Relaxed point defects in HgZn3O4 (Pmn21)

Each is one defect in a periodic cell, named by the atoms that it adds and removes. Nearby atoms may have rearranged, and its site needn't be the most stable one. Unless it was free, the lattice is the bulk crystal's, which may come from another functional.

One interstitial Au atom (AuHg8O32Zn24), relaxed in r2SCAN with the lattice free:
65
Lattice="6.7054 5.8389 5.3777 -6.7054 5.8389 5.3777 0 -23.4593 -10.6444" pbc="T T T"
Zn -0.002 -18.654 -8.022
O -1.835 -15.585 -6.023
O 1.83 -15.585 -6.023
Hg -0.002 -16.679 -5.266
Zn -3.383 -16.562 -5.283
Zn 3.378 -16.562 -5.283
Zn -1.706 -13.761 -5.272
Zn 1.702 -13.761 -5.272
O -5.148 -13.752 -3.398
O 5.144 -13.752 -3.398
O -3.359 -10.62 -3.429
O 3.354 -10.62 -3.429
O -1.494 -13.819 -3.315
O 1.49 -13.819 -3.315
O -0.002 -10.787 -3.093
Zn -1.741 -9.718 -2.879
Zn 1.736 -9.718 -2.879
Zn -0.002 -6.877 -2.66
Zn -0.002 -12.724 -2.61
Hg -3.301 -12.715 -2.541
Hg 3.296 -12.715 -2.541
O -2.045 -9.521 -0.827
O 2.04 -9.521 -0.827
O -1.847 -3.861 -0.76
O 1.842 -3.861 -0.76
O -0.002 -7.08 -0.674
Hg -0.002 -9.749 -0.636
O -3.465 -6.766 -0.408
O 3.46 -6.766 -0.408
Zn -3.383 -4.834 -0.026
Zn 3.378 -4.834 -0.026
Zn -1.753 -2.07 0.004
Zn 1.748 -2.07 0.004
Zn -1.804 -7.664 0.051
Zn 1.799 -7.664 0.051
Hg -0.002 -4.867 0.076
Au -0.002 -0.03 0.896
O -5.182 -2.024 1.949
O 5.177 -2.024 1.949
O -3.349 1.233 1.946
O 3.344 1.233 1.946
O -1.589 -2.277 1.993
O 1.584 -2.277 1.993
O -0.002 -5.031 2.363
O -0.002 1.109 2.536
Hg -3.298 -0.919 2.654
Hg 3.294 -0.919 2.654
Zn -1.722 2.081 2.684
Zn 1.717 2.081 2.685
Zn -1.716 -4.084 2.776
Zn 1.711 -4.084 2.776
Zn -0.002 -1.623 2.897
O -0.002 4.638 4.593
O -1.851 2.092 4.664
O 1.846 2.092 4.664
O -0.002 -1.341 4.769
O -3.378 4.936 5.018
O 3.373 4.936 5.018
Hg -0.002 0.891 5.223
Zn -1.669 3.921 5.363
Zn 1.664 3.921 5.363
O -0.002 6.735 7.679
Zn -1.648 7.8 8.035
Zn 1.643 7.8 8.035
O -0.002 10.376 10.034
